Relaxed crystal structures

TiCl3 (P-31c), relaxed in r2SCAN+rVV10:
{"group": "P-31c", "cell": {"a": 6.101, "c": 11.626}, "sites": [["Ti", "2a", 0, 0, 0.25], ["Ti", "2c", "1/3", "2/3", 0.25], ["Cl", "12i", 0.0182, 0.3336, 0.131]]}

TiCl3 (C2/m), relaxed in r2SCAN+rVV10:
{"group": "C2/m", "cell": {"a": 6.076, "b": 10.681, "c": 6.137, "beta": 107.63}, "sites": [["Ti", "4g", 0, 0.1583, 0], ["Cl", "4i", 0.2254, 0, 0.2479], ["Cl", "8j", 0.2537, 0.3242, 0.2328]]}

TiCl3 (C2/m), relaxed in r2SCAN+rVV10:
{"group": "C2/m", "cell": {"a": 13.096, "b": 3.485, "c": 9.042, "beta": 116.07}, "sites": [["Ti", "2a", 0, 0, 0], ["Ti", "2c", 0, 0, 0.5], ["Cl", "4i", 0.0761, 0, 0.2984], ["Cl", "4i", 0.1338, 0.5, 0.0223], ["Cl", "4i", 0.1337, 0.5, 0.6472]]}

TiCl3 (C2/m), relaxed in r2SCAN+rVV10:
{"group": "C2/m", "cell": {"a": 5.941, "b": 10.365, "c": 6.241, "beta": 108.55}, "sites": [["Ti", "4g", 0, 0.1768, 0], ["Cl", "4i", 0.2321, 0, 0.2238], ["Cl", "8j", 0.25, 0.1709, 0.7569]]}

TiCl3 (R-3c), relaxed in r2SCAN+rVV10:
{"group": "R-3c", "cell": {"a": 6.04, "c": 16.648}, "sites": [["Ti", "6b", 0, 0, 0], ["Cl", "18e", 0.6566, 0, 0.25]]}

TiCl3 (Immm), relaxed in r2SCAN+rVV10:
{"group": "Immm", "cell": {"a": 3.435, "b": 11.008, "c": 4.783}, "sites": [["Ti", "2a", 0, 0, 0], ["Cl", "2c", 0, 0, 0.5], ["Cl", "4h", 0.5, 0.1545, 0]]}
